Relaxed structures from a DFT study of Si on Mo's site at the coherent twin boundary on (112) in Mo (Im-3m)

They can include metastable forms and reference structures, such as a clean host or a free molecule. Learned potentials proposed many of the starting structures, and made any amorphous part.

A guest at one site (Mo167Si), relaxed in r2SCAN with the slip held:
168
Lattice="0 -8.9119 0 8.1861 4.4559 0 0 0 36.1514" pbc="T T T"
Mo 0.906 -6.684 1.241
Mo 3.637 -6.684 1.242
Mo 0.908 -2.228 1.242
Mo 3.637 -2.228 1.241
Mo 6.363 -2.228 1.239
Mo 6.362 2.228 1.242
Mo 2.728 -4.457 2.527
Mo 5.458 -4.454 2.528
Mo 2.728 0.001 2.527
Mo 5.458 -0.002 2.528
Mo 8.184 0.001 2.529
Mo 8.184 4.455 2.529
Mo 1.82 -6.684 3.814
Mo 1.827 -2.228 3.822
Mo 4.551 -2.228 3.822
Mo 7.284 -2.228 3.816
Mo 4.55 2.228 3.831
Mo 7.282 2.228 3.817
Mo 0.921 -4.451 5.092
Mo 3.652 -4.46 5.096
Mo 6.38 -4.454 5.103
Mo 0.921 -0.005 5.092
Mo 3.652 0.004 5.096
Mo 6.38 -0.002 5.103
Mo 0.008 -6.684 6.398
Mo 2.715 -6.684 6.384
Mo 0 -2.228 6.388
Mo 2.724 -2.228 6.387
Mo 5.449 -2.228 6.378
Mo 5.47 2.228 6.391
Mo 1.814 -4.468 7.637
Mo 4.55 -4.462 7.636
Mo 1.814 0.012 7.637
Mo 4.55 0.006 7.636
Mo 7.292 -4.44 7.651
Mo 7.292 -0.016 7.651
Si 0.873 -6.684 8.986
Mo 3.601 -6.684 8.986
Mo 0.898 -2.228 8.986
Mo 3.647 -2.228 8.986
Mo 6.333 -2.228 8.986
Mo 6.362 2.228 8.986
Mo 1.814 -4.468 10.335
Mo 4.55 -4.462 10.336
Mo 7.292 -4.44 10.321
Mo 1.814 0.012 10.335
Mo 4.55 0.006 10.336
Mo 7.292 -0.016 10.321
Mo 0.008 -6.684 11.574
Mo 2.715 -6.684 11.588
Mo 0 -2.228 11.584
Mo 2.724 -2.228 11.585
Mo 5.449 -2.228 11.594
Mo 5.47 2.228 11.581
Mo 0.921 -4.451 12.88
Mo 3.652 -4.46 12.876
Mo 6.38 -4.454 12.869
Mo 0.921 -0.005 12.88
Mo 3.652 0.004 12.876
Mo 6.38 -0.002 12.869
Mo 4.551 -2.228 14.149
Mo 4.55 2.228 14.141
Mo 1.82 -6.684 14.158
Mo 1.827 -2.228 14.15
Mo 7.284 -2.228 14.156
Mo 7.282 2.228 14.155
Mo 2.728 -4.457 15.445
Mo 5.458 -4.454 15.444
Mo 2.728 0.001 15.445
Mo 5.458 -0.002 15.444
Mo 8.184 0.001 15.443
Mo 8.184 4.455 15.443
Mo 0.906 -6.684 16.731
Mo 3.637 -6.684 16.73
Mo 0.908 -2.228 16.73
Mo 3.637 -2.228 16.731
Mo 6.363 -2.228 16.733
Mo 6.362 2.228 16.73
Mo 1.817 -4.456 18.016
Mo 4.545 -4.457 18.018
Mo 7.274 -4.456 18.018
Mo 1.817 0 18.016
Mo 4.545 0.001 18.018
Mo 7.274 0 18.018
Mo 2.726 -6.684 19.303
Mo 2.727 -2.228 19.303
Mo 5.456 -2.228 19.302
Mo 8.184 -2.228 19.302
Mo 5.455 2.228 19.304
Mo 8.184 2.228 19.302
Mo 0.909 -4.456 20.59
Mo 3.637 -4.455 20.59
Mo 6.366 -4.456 20.59
Mo 0.909 0 20.59
Mo 3.637 -0.001 20.59
Mo 6.366 0 20.59
Mo 1.814 -6.684 21.881
Mo 1.812 -2.228 21.881
Mo 4.542 -2.228 21.881
Mo 7.27 -2.228 21.881
Mo 4.542 2.228 21.881
Mo 7.27 2.228 21.881
Mo 2.719 -4.457 23.162
Mo 5.447 -4.456 23.162
Mo 8.176 -4.456 23.162
Mo 2.719 0.001 23.162
Mo 5.447 0 23.162
Mo 8.176 0 23.162
Mo 0.917 -2.228 24.449
Mo 3.645 -2.228 24.449
Mo 6.374 2.228 24.45
Mo 0.916 -6.684 24.45
Mo 3.645 -6.684 24.45
Mo 6.374 -2.228 24.45
Mo 1.817 -4.456 25.704
Mo 4.546 -4.456 25.704
Mo 7.274 -4.456 25.704
Mo 1.817 0 25.704
Mo 4.546 0 25.704
Mo 7.274 0 25.704
Mo 0.02 -6.684 27.062
Mo 2.749 -6.684 27.062
Mo 0.018 -2.228 27.062
Mo 2.747 -2.228 27.062
Mo 5.476 -2.228 27.062
Mo 5.477 2.228 27.062
Mo 1.817 -4.456 28.419
Mo 4.546 -4.456 28.419
Mo 7.274 -4.456 28.419
Mo 1.817 0 28.419
Mo 4.546 0 28.419
Mo 7.274 0 28.419
Mo 0.916 -6.684 29.673
Mo 3.645 -6.684 29.673
Mo 0.917 -2.228 29.674
Mo 3.645 -2.228 29.674
Mo 6.374 -2.228 29.673
Mo 6.374 2.228 29.674
Mo 2.719 -4.457 30.961
Mo 5.447 -4.456 30.962
Mo 8.176 -4.456 30.962
Mo 2.719 0.001 30.961
Mo 5.447 0 30.962
Mo 8.176 0 30.962
Mo 1.814 -6.684 32.242
Mo 1.812 -2.228 32.242
Mo 4.542 -2.228 32.242
Mo 7.27 -2.228 32.242
Mo 4.542 2.228 32.243
Mo 7.27 2.228 32.242
Mo 0.909 -4.456 33.533
Mo 3.637 -4.455 33.533
Mo 6.366 -4.456 33.533
Mo 0.909 0 33.533
Mo 3.637 -0.001 33.533
Mo 6.366 0 33.533
Mo 2.726 -6.684 34.821
Mo 2.727 -2.228 34.82
Mo 5.456 -2.228 34.821
Mo 8.184 -2.228 34.821
Mo 5.455 2.228 34.819
Mo 8.184 2.228 34.822
Mo 1.817 -4.456 36.108
Mo 4.545 -4.457 36.105
Mo 7.274 -4.456 36.106
Mo 1.817 0 36.108
Mo 4.545 0.001 36.105
Mo 7.274 0 36.106

A guest at one site (Mo167Si), relaxed in r2SCAN with the slip held:
168
Lattice="0 -8.9119 0 8.1861 4.4559 0 0 0 36.1514" pbc="T T T"
Mo 0.906 -6.684 1.244
Mo 3.638 -6.686 1.244
Mo 0.906 -2.228 1.244
Mo 3.638 -2.226 1.244
Mo 6.369 -2.228 1.245
Mo 6.369 2.228 1.245
Mo 2.731 -4.456 2.533
Mo 5.457 -4.456 2.533
Mo 0.004 0 2.528
Mo 2.727 0 2.521
Mo 5.447 0 2.549
Mo 8.185 0 2.529
Mo 1.829 -6.674 3.817
Mo 1.829 -2.238 3.817
Mo 4.559 -2.221 3.82
Mo 7.281 -2.225 3.821
Mo 4.559 2.221 3.82
Mo 7.281 2.225 3.821
Mo 0.918 -4.456 5.099
Mo 3.658 -4.456 5.098
Mo 6.37 -4.456 5.097
Mo 0.915 0 5.083
Mo 3.627 0 5.139
Mo 6.403 0 5.114
Mo 0.014 -6.716 6.403
Mo 2.734 -6.673 6.377
Mo 0.014 -2.195 6.403
Mo 2.734 -2.239 6.377
Mo 5.461 -2.228 6.387
Mo 5.461 2.228 6.387
Mo 1.824 -4.456 7.624
Mo 4.581 -4.456 7.635
Mo 7.286 -4.456 7.637
Si 1.846 0 7.563
Mo 4.565 0 7.643
Mo 7.288 0 7.64
Mo 0.899 -6.7 8.979
Mo 3.619 -6.69 8.968
Mo 0.899 -2.211 8.979
Mo 3.619 -2.222 8.968
Mo 6.356 -2.226 8.997
Mo 6.356 2.226 8.997
Mo 1.812 0 10.24
Mo 1.809 -4.456 10.326
Mo 4.528 -4.456 10.331
Mo 4.571 0 10.347
Mo 7.297 0 10.338
Mo 7.256 -4.456 10.359
Mo 2.722 -6.692 11.588
Mo 2.722 -2.22 11.588
Mo 5.45 -2.226 11.593
Mo 8.181 -2.232 11.584
Mo 5.45 2.226 11.593
Mo 8.181 2.232 11.584
Mo 0.921 -4.456 12.872
Mo 3.638 -4.456 12.864
Mo 6.368 -4.456 12.88
Mo 0.916 0 12.854
Mo 3.632 0 12.855
Mo 6.379 0 12.879
Mo 1.823 -6.684 14.151
Mo 1.823 -2.228 14.151
Mo 4.552 -2.224 14.155
Mo 7.282 -2.23 14.153
Mo 4.552 2.224 14.155
Mo 7.282 2.23 14.153
Mo 2.727 -4.456 15.444
Mo 5.454 -4.456 15.443
Mo 0 0 15.445
Mo 2.723 0 15.442
Mo 5.452 0 15.438
Mo 8.185 0 15.447
Mo 0.908 -6.684 16.731
Mo 3.637 -6.685 16.731
Mo 0.908 -2.228 16.731
Mo 3.637 -2.227 16.731
Mo 6.367 -2.228 16.734
Mo 6.367 2.228 16.734
Mo 1.82 -4.456 18.017
Mo 4.548 -4.456 18.018
Mo 7.276 -4.456 18.016
Mo 1.821 0 18.016
Mo 4.547 0 18.017
Mo 7.275 0 18.016
Mo 0.003 -6.684 19.303
Mo 2.73 -6.684 19.302
Mo 0.003 -2.228 19.303
Mo 2.73 -2.228 19.302
Mo 5.459 -2.228 19.302
Mo 5.459 2.228 19.302
Mo 0.911 -4.456 20.59
Mo 3.641 -4.456 20.59
Mo 6.37 -4.456 20.591
Mo 0.912 0 20.59
Mo 3.642 0 20.59
Mo 6.37 0 20.591
Mo 1.817 -6.684 21.882
Mo 1.817 -2.228 21.882
Mo 4.545 -2.228 21.882
Mo 7.274 -2.228 21.882
Mo 4.545 2.228 21.882
Mo 7.274 2.228 21.882
Mo 2.721 -4.456 23.162
Mo 5.45 -4.456 23.161
Mo 8.179 -4.456 23.162
Mo 2.722 0 23.162
Mo 5.451 0 23.162
Mo 8.179 0 23.162
Mo 0.918 -6.684 24.45
Mo 0.918 -2.228 24.45
Mo 3.648 -6.684 24.45
Mo 3.648 -2.228 24.45
Mo 6.376 -2.228 24.45
Mo 6.376 2.228 24.45
Mo 1.819 -4.456 25.705
Mo 4.547 -4.456 25.705
Mo 7.276 -4.456 25.705
Mo 1.819 0 25.705
Mo 4.547 0 25.705
Mo 7.276 0 25.706
Mo 0.014 -6.684 27.062
Mo 2.741 -6.684 27.062
Mo 0.014 -2.228 27.062
Mo 2.741 -2.228 27.062
Mo 5.472 -2.228 27.063
Mo 5.472 2.228 27.063
Mo 1.809 -4.456 28.419
Mo 4.539 -4.456 28.421
Mo 7.267 -4.456 28.419
Mo 1.809 0 28.421
Mo 4.54 0 28.419
Mo 7.267 0 28.421
Mo 0.911 -6.684 29.675
Mo 3.64 -6.684 29.674
Mo 0.911 -2.228 29.675
Mo 3.64 -2.227 29.674
Mo 6.368 -2.228 29.675
Mo 6.368 2.228 29.675
Mo 2.714 -4.456 30.964
Mo 5.442 -4.456 30.963
Mo 8.172 -4.456 30.966
Mo 2.715 0 30.963
Mo 5.442 0 30.964
Mo 8.172 0 30.964
Mo 1.81 -6.683 32.243
Mo 1.81 -2.229 32.243
Mo 4.539 -2.229 32.245
Mo 7.267 -2.228 32.243
Mo 4.539 2.229 32.245
Mo 7.267 2.228 32.243
Mo 0.905 -4.456 33.536
Mo 3.634 -4.456 33.534
Mo 6.364 -4.456 33.536
Mo 0.906 0 33.533
Mo 3.633 0 33.536
Mo 6.363 0 33.535
Mo 2.725 -6.685 34.824
Mo 2.725 -2.227 34.824
Mo 5.452 -2.227 34.821
Mo 8.183 -2.228 34.822
Mo 5.452 2.227 34.821
Mo 8.183 2.228 34.822
Mo 1.818 -4.456 36.109
Mo 4.546 -4.456 36.11
Mo 7.272 -4.456 36.106
Mo 1.818 0 36.114
Mo 4.547 0 36.11
Mo 7.269 0 36.112

A guest at one site (Mo167Si), relaxed in r2SCAN with the slip held:
168
Lattice="0 -8.9119 0 8.1861 4.4559 0 0 0 36.1514" pbc="T T T"
Mo 0.911 -6.684 1.234
Mo 0.912 -2.228 1.245
Mo 3.638 -2.228 1.247
Mo 6.372 -2.228 1.248
Mo 6.368 2.228 1.241
Mo 3.63 -6.684 1.258
Mo 2.736 -4.463 2.523
Mo 5.456 -4.459 2.527
Mo 0.003 -4.446 2.523
Mo 0.003 -0.009 2.523
Mo 2.736 0.007 2.523
Mo 5.456 0.003 2.527
Mo 1.805 -6.684 3.846
Mo 1.826 -2.228 3.82
Mo 4.543 -2.228 3.818
Mo 7.279 -2.228 3.797
Mo 4.578 2.228 3.83
Mo 7.273 2.228 3.816
Mo 3.647 -4.453 5.093
Mo 0.921 -4.442 5.077
Mo 6.394 -4.425 5.113
Mo 0.921 -0.014 5.077
Mo 3.647 -0.003 5.093
Mo 6.394 -0.031 5.113
Mo 2.732 -6.684 6.367
Mo 2.715 -2.228 6.381
Mo 5.436 -2.228 6.376
Si 8.178 -2.228 6.372
Mo 5.44 2.228 6.383
Mo 8.17 2.228 6.377
Mo 1.785 -4.486 7.608
Mo 4.538 -4.46 7.636
Mo 7.261 -4.463 7.631
Mo 1.785 0.03 7.608
Mo 4.538 0.004 7.636
Mo 7.261 0.007 7.631
Mo 0.904 -6.684 8.968
Mo 3.628 -6.684 8.986
Mo 0.905 -2.228 8.983
Mo 3.606 -2.228 8.971
Mo 6.362 -2.228 8.956
Mo 6.357 2.228 8.976
Mo 1.834 -4.455 10.334
Mo 4.559 -4.458 10.339
Mo 7.292 -4.455 10.335
Mo 1.834 -0.001 10.334
Mo 4.559 0.002 10.339
Mo 7.292 -0.001 10.335
Mo 0 -6.684 11.585
Mo 2.722 -6.684 11.586
Mo 2.726 -2.228 11.591
Mo 5.463 -2.228 11.573
Mo 5.457 2.228 11.591
Mo 8.182 2.228 11.581
Mo 0.924 -4.456 12.875
Mo 3.654 -4.453 12.875
Mo 6.383 -4.454 12.874
Mo 0.924 0.001 12.875
Mo 3.654 -0.002 12.875
Mo 6.383 -0.001 12.874
Mo 1.825 -6.684 14.154
Mo 1.825 -2.228 14.155
Mo 4.554 -2.228 14.158
Mo 7.282 -2.228 14.153
Mo 4.553 2.228 14.154
Mo 7.283 2.228 14.155
Mo 2.728 -4.456 15.447
Mo 5.456 -4.456 15.448
Mo 2.728 0 15.447
Mo 5.456 0 15.448
Mo 8.185 0 15.448
Mo 8.185 4.456 15.448
Mo 0.907 -6.684 16.733
Mo 3.637 -6.684 16.734
Mo 0.908 -2.228 16.734
Mo 3.637 -2.228 16.733
Mo 6.366 -2.228 16.733
Mo 6.364 2.228 16.734
Mo 1.817 -4.455 18.019
Mo 4.546 -4.456 18.019
Mo 7.275 -4.456 18.019
Mo 1.817 0 18.019
Mo 4.546 0 18.019
Mo 7.275 0 18.019
Mo 2.727 -6.684 19.305
Mo 2.726 -2.228 19.305
Mo 5.455 -2.228 19.304
Mo 8.184 -2.228 19.304
Mo 5.455 2.228 19.304
Mo 8.184 2.228 19.304
Mo 0.907 -4.456 20.592
Mo 3.636 -4.456 20.593
Mo 6.365 -4.456 20.592
Mo 0.907 0 20.592
Mo 3.636 0 20.593
Mo 6.365 0 20.592
Mo 1.811 -6.684 21.883
Mo 1.811 -2.228 21.883
Mo 4.54 -2.228 21.884
Mo 7.268 -2.228 21.884
Mo 4.54 2.228 21.884
Mo 7.268 2.228 21.883
Mo 2.716 -4.456 23.163
Mo 5.445 -4.456 23.164
Mo 8.173 -4.456 23.164
Mo 2.716 0 23.163
Mo 5.445 0 23.164
Mo 8.173 0 23.164
Mo 0.913 -6.684 24.451
Mo 3.641 -6.684 24.451
Mo 0.913 -2.228 24.451
Mo 3.641 -2.228 24.45
Mo 6.37 -2.228 24.451
Mo 6.37 2.228 24.451
Mo 1.812 -4.456 25.706
Mo 4.541 -4.456 25.705
Mo 7.27 -4.456 25.706
Mo 1.812 0 25.706
Mo 4.541 0 25.705
Mo 7.27 0 25.706
Mo 0.011 -6.684 27.063
Mo 2.74 -6.684 27.063
Mo 0.012 -2.228 27.063
Mo 2.74 -2.228 27.062
Mo 5.468 -2.228 27.062
Mo 5.469 2.228 27.064
Mo 1.816 -4.457 28.419
Mo 4.546 -4.455 28.421
Mo 7.274 -4.455 28.421
Mo 1.816 0.001 28.419
Mo 4.546 -0.001 28.421
Mo 7.274 -0.001 28.421
Mo 0.92 -6.684 29.676
Mo 3.647 -6.684 29.676
Mo 0.918 -2.228 29.676
Mo 3.646 -2.228 29.676
Mo 6.376 -2.228 29.678
Mo 6.376 2.228 29.675
Mo 2.724 -4.455 30.965
Mo 5.45 -4.456 30.963
Mo 8.181 -4.457 30.962
Mo 2.724 -0.001 30.965
Mo 5.45 0 30.963
Mo 8.181 0.001 30.962
Mo 1.816 -6.684 32.244
Mo 1.817 -2.228 32.243
Mo 4.548 -2.228 32.246
Mo 7.274 -2.228 32.241
Mo 4.546 2.228 32.244
Mo 7.273 2.228 32.245
Mo 0.914 -4.457 33.535
Mo 3.641 -4.457 33.533
Mo 6.372 -4.456 33.533
Mo 0.914 0.001 33.535
Mo 3.641 0.001 33.533
Mo 6.372 0 33.533
Mo 0.002 -6.684 34.827
Mo 2.734 -6.684 34.825
Mo 0.005 -2.228 34.824
Mo 2.734 -2.228 34.822
Mo 5.459 -2.228 34.819
Mo 5.457 2.228 34.826
Mo 1.823 -4.458 36.108
Mo 4.556 -4.455 36.108
Mo 7.278 -4.454 36.11
Mo 1.823 0.002 36.108
Mo 4.556 -0.001 36.108
Mo 7.278 -0.002 36.11

A guest at one site (Mo167Si), relaxed in r2SCAN with the slip held:
168
Lattice="0 -8.9119 0 8.1861 4.4559 0 0 0 36.1514" pbc="T T T"
Si 0.909 -6.684 1.232
Mo 3.65 -6.684 1.232
Mo 0.909 -2.228 1.235
Mo 3.641 -2.228 1.233
Mo 6.357 -2.228 1.233
Mo 6.362 2.228 1.233
Mo 2.709 -4.485 2.501
Mo 5.454 -4.458 2.518
Mo 2.709 0.029 2.501
Mo 5.454 0.003 2.518
Mo 8.178 0.014 2.52
Mo 8.178 4.442 2.52
Mo 1.821 -6.684 3.808
Mo 1.828 -2.228 3.803
Mo 4.527 -2.228 3.791
Mo 7.301 -2.228 3.772
Mo 4.561 2.228 3.806
Mo 7.278 2.228 3.799
Mo 0.916 -4.45 5.082
Mo 3.646 -4.454 5.081
Mo 6.372 -4.45 5.081
Mo 0.916 -0.005 5.082
Mo 3.646 -0.002 5.081
Mo 6.372 -0.006 5.081
Mo 5.46 -2.228 6.349
Mo 2.72 -6.684 6.362
Mo 2.722 -2.228 6.367
Mo 8.178 -2.228 6.369
Mo 5.452 2.228 6.36
Mo 8.177 2.228 6.363
Mo 1.824 -4.458 7.62
Mo 4.55 -4.456 7.618
Mo 7.278 -4.454 7.621
Mo 1.824 0.003 7.62
Mo 4.55 0 7.618
Mo 7.278 -0.002 7.621
Mo 0.9 -6.684 8.977
Mo 3.631 -6.684 8.981
Mo 0.899 -2.228 8.979
Mo 3.63 -2.228 8.973
Mo 6.357 -2.228 8.975
Mo 6.357 2.228 8.981
Mo 1.825 -4.454 10.336
Mo 4.554 -4.456 10.338
Mo 7.282 -4.456 10.337
Mo 1.825 -0.002 10.336
Mo 4.554 0 10.338
Mo 7.282 0 10.337
Mo 2.723 -6.684 11.589
Mo 2.724 -2.228 11.59
Mo 5.452 -2.228 11.589
Mo 8.18 -2.228 11.59
Mo 5.452 2.228 11.59
Mo 8.181 2.228 11.591
Mo 0.92 -4.455 12.878
Mo 3.649 -4.456 12.877
Mo 6.378 -4.456 12.879
Mo 0.92 0 12.878
Mo 3.649 0 12.877
Mo 6.378 0 12.879
Mo 1.825 -6.684 14.158
Mo 1.825 -2.228 14.158
Mo 4.553 -2.228 14.158
Mo 7.282 -2.228 14.158
Mo 4.553 2.228 14.158
Mo 7.282 2.228 14.158
Mo 0 -4.456 15.45
Mo 5.457 -4.456 15.45
Mo 0 0 15.45
Mo 5.457 0 15.45
Mo 2.728 -4.456 15.45
Mo 2.728 0 15.45
Mo 0.909 -6.684 16.737
Mo 3.638 -6.684 16.737
Mo 0.909 -2.228 16.737
Mo 3.637 -2.228 16.737
Mo 6.367 -2.228 16.737
Mo 6.367 2.228 16.737
Mo 1.819 -4.456 18.023
Mo 4.548 -4.456 18.023
Mo 7.277 -4.456 18.023
Mo 1.819 0 18.023
Mo 4.548 0 18.023
Mo 7.277 0 18.023
Mo 0 -6.684 19.308
Mo 2.729 -6.684 19.308
Mo 0.001 -2.228 19.308
Mo 2.73 -2.228 19.308
Mo 5.458 -2.228 19.308
Mo 5.458 2.228 19.308
Mo 0.91 -4.456 20.596
Mo 3.639 -4.456 20.596
Mo 6.368 -4.456 20.596
Mo 0.91 0 20.596
Mo 3.639 0 20.596
Mo 6.368 0 20.596
Mo 1.814 -6.684 21.887
Mo 1.814 -2.228 21.887
Mo 4.542 -2.228 21.887
Mo 7.271 -2.228 21.887
Mo 4.543 2.228 21.887
Mo 7.271 2.228 21.888
Mo 2.718 -4.456 23.168
Mo 5.447 -4.456 23.167
Mo 8.176 -4.456 23.168
Mo 2.718 0 23.168
Mo 5.447 0 23.167
Mo 8.176 0 23.168
Mo 0.913 -6.684 24.456
Mo 3.643 -6.684 24.455
Mo 0.914 -2.228 24.456
Mo 3.643 -2.228 24.455
Mo 6.371 -2.228 24.456
Mo 6.372 2.228 24.455
Mo 1.813 -4.455 25.71
Mo 4.541 -4.456 25.71
Mo 7.269 -4.456 25.71
Mo 1.813 -0.001 25.71
Mo 4.541 0 25.71
Mo 7.269 0 25.71
Mo 0.009 -6.684 27.067
Mo 2.736 -6.684 27.067
Mo 0.009 -2.228 27.069
Mo 2.739 -2.228 27.067
Mo 5.468 -2.228 27.068
Mo 5.466 2.228 27.067
Mo 1.814 -4.457 28.425
Mo 4.543 -4.457 28.421
Mo 7.272 -4.456 28.424
Mo 1.814 0.001 28.425
Mo 4.543 0.001 28.421
Mo 7.272 0 28.424
Mo 0.914 -6.684 29.683
Mo 3.645 -6.684 29.683
Mo 0.917 -2.228 29.681
Mo 3.646 -2.228 29.679
Mo 6.371 -2.228 29.678
Mo 6.37 2.228 29.684
Mo 2.722 -4.458 30.968
Mo 5.453 -4.455 30.97
Mo 8.177 -4.455 30.969
Mo 2.722 0.002 30.968
Mo 5.453 0 30.97
Mo 8.177 -0.001 30.969
Mo 1.815 -6.684 32.242
Mo 7.273 2.228 32.248
Mo 1.817 -2.228 32.252
Mo 4.542 -2.228 32.253
Mo 7.275 -2.228 32.252
Mo 4.535 2.228 32.263
Mo 3.644 -4.462 33.535
Mo 6.368 -4.459 33.536
Mo 0.914 -4.45 33.535
Mo 0.914 -0.006 33.535
Mo 3.644 0.006 33.535
Mo 6.368 0.003 33.536
Mo 0 -6.684 34.814
Mo 2.731 -2.228 34.827
Mo 5.449 -2.228 34.82
Mo 5.482 2.228 34.833
Mo 8.183 2.228 34.822
Mo 2.709 -6.684 34.853
Mo 4.551 -4.453 36.101
Mo 1.825 -4.444 36.099
Mo 7.296 -4.428 36.12
Mo 1.825 -0.012 36.099
Mo 4.551 -0.003 36.101
Mo 7.296 -0.028 36.12

A guest at one site (Mo167Si), relaxed in r2SCAN with the slip held:
168
Lattice="0 -8.9119 0 8.1861 4.4559 0 0 0 36.1514" pbc="T T T"
Mo 0.902 -6.671 1.235
Mo 3.617 -6.713 1.214
Mo 0.902 -2.241 1.235
Mo 3.617 -2.199 1.214
Mo 6.363 -2.225 1.231
Mo 6.363 2.225 1.231
Mo 2.731 -4.456 2.513
Mo 5.431 -4.456 2.501
Mo 0.019 0 2.483
Mo 2.725 0 2.52
Mo 5.464 0 2.515
Mo 8.183 0 2.509
Mo 1.819 -6.679 3.803
Mo 1.819 -2.233 3.803
Mo 4.551 -2.23 3.801
Mo 7.274 -2.233 3.803
Mo 4.551 2.23 3.801
Mo 7.274 2.233 3.803
Mo 0.914 -4.456 5.075
Mo 3.644 -4.456 5.079
Mo 6.383 -4.456 5.064
Mo 0.916 0 5.083
Mo 3.646 0 5.073
Mo 6.375 0 5.074
Mo 2.721 -6.684 6.365
Mo 2.721 -2.227 6.365
Mo 5.445 -2.229 6.365
Mo 8.177 -2.23 6.367
Mo 5.445 2.229 6.365
Mo 8.177 2.23 6.367
Mo 1.82 -4.456 7.621
Mo 4.555 -4.456 7.618
Mo 7.279 -4.456 7.619
Mo 1.826 0 7.614
Mo 4.55 0 7.626
Mo 7.275 0 7.623
Mo 0.9 -6.685 8.98
Mo 3.629 -6.683 8.981
Mo 0.9 -2.227 8.98
Mo 3.629 -2.229 8.981
Mo 6.359 -2.228 8.982
Mo 6.359 2.228 8.982
Mo 1.828 -4.456 10.338
Mo 4.555 -4.456 10.336
Mo 7.283 -4.456 10.338
Mo 1.827 0 10.336
Mo 4.557 0 10.337
Mo 7.287 0 10.338
Mo 2.726 -6.685 11.591
Mo 2.726 -2.227 11.591
Mo 5.454 -2.228 11.592
Mo 8.182 -2.227 11.591
Mo 5.454 2.228 11.592
Mo 8.182 2.227 11.591
Mo 0.922 -4.456 12.88
Mo 3.65 -4.456 12.879
Mo 6.379 -4.456 12.879
Mo 0.921 0 12.879
Mo 3.649 0 12.88
Mo 6.378 0 12.88
Mo 1.825 -6.684 14.159
Mo 1.825 -2.228 14.159
Mo 4.554 -2.228 14.16
Mo 7.283 -2.228 14.16
Mo 4.554 2.228 14.16
Mo 7.283 2.228 14.16
Mo 0 -4.456 15.451
Mo 2.728 -4.456 15.451
Mo 5.457 -4.456 15.451
Mo 0 0 15.451
Mo 2.728 0 15.451
Mo 5.457 0 15.451
Mo 0.909 -6.684 16.739
Mo 3.638 -6.684 16.738
Mo 0.909 -2.228 16.739
Mo 3.638 -2.228 16.738
Mo 6.367 -2.228 16.739
Mo 6.367 2.228 16.739
Mo 1.819 -4.456 18.024
Mo 4.548 -4.456 18.024
Mo 7.276 -4.456 18.024
Mo 1.819 0 18.024
Mo 4.548 0 18.024
Mo 7.277 0 18.024
Mo 0 -6.684 19.309
Mo 2.729 -6.684 19.309
Mo 0 -2.228 19.309
Mo 2.729 -2.228 19.309
Mo 5.458 -2.228 19.309
Mo 5.458 2.228 19.309
Mo 0.91 -4.456 20.596
Mo 3.639 -4.456 20.597
Mo 6.367 -4.456 20.597
Mo 0.91 0 20.596
Mo 3.639 0 20.597
Mo 6.368 0 20.596
Mo 1.813 -6.684 21.888
Mo 1.813 -2.228 21.888
Mo 4.542 -2.228 21.888
Mo 7.27 -2.228 21.888
Mo 4.542 2.228 21.888
Mo 7.27 2.228 21.888
Mo 2.717 -4.456 23.168
Mo 5.446 -4.456 23.168
Mo 8.175 -4.456 23.168
Mo 2.717 0 23.169
Mo 5.446 0 23.168
Mo 8.175 0 23.168
Mo 0.913 -6.685 24.457
Mo 3.642 -6.683 24.456
Mo 0.913 -2.227 24.457
Mo 3.642 -2.228 24.456
Mo 6.37 -2.228 24.456
Mo 6.37 2.228 24.456
Mo 1.81 -4.456 25.71
Mo 4.537 -4.456 25.709
Mo 7.267 -4.456 25.711
Mo 1.812 0 25.711
Mo 4.541 0 25.71
Mo 7.27 0 25.712
Mo 0.01 -6.683 27.067
Mo 2.738 -6.685 27.068
Mo 0.01 -2.229 27.067
Mo 2.738 -2.227 27.068
Mo 5.466 -2.228 27.066
Mo 5.466 2.228 27.066
Mo 1.818 -4.456 28.426
Mo 4.549 -4.456 28.424
Mo 7.274 -4.456 28.422
Mo 1.812 0 28.433
Mo 4.546 0 28.428
Mo 7.269 0 28.43
Mo 0.918 -6.684 29.682
Mo 3.648 -6.686 29.681
Mo 0.918 -2.227 29.682
Mo 3.648 -2.226 29.681
Mo 6.379 -2.227 29.683
Mo 6.379 2.227 29.683
Mo 2.724 -4.456 30.972
Mo 5.449 -4.456 30.974
Mo 8.179 -4.456 30.974
Mo 2.722 0 30.965
Mo 5.441 0 30.984
Mo 8.18 0 30.969
Mo 1.819 -6.679 32.244
Mo 1.819 -2.233 32.244
Mo 4.55 -2.223 32.245
Mo 7.273 -2.226 32.246
Mo 4.55 2.223 32.245
Mo 7.273 2.226 32.246
Mo 0.907 -4.456 33.535
Mo 3.642 -4.456 33.539
Mo 6.361 -4.456 33.533
Mo 0.913 0 33.527
Mo 6.394 0 33.547
Mo 3.619 0 33.565
Mo 0.021 -6.713 34.834
Mo 2.736 -6.671 34.812
Mo 0.021 -2.199 34.834
Mo 2.736 -2.241 34.812
Mo 5.461 -2.231 34.817
Mo 5.461 2.231 34.817
Mo 1.819 -4.456 36.1
Mo 4.551 -4.456 36.099
Mo 7.267 -4.456 36.101
Si 1.819 0 36.1
Mo 4.557 0 36.098
Mo 7.273 0 36.1
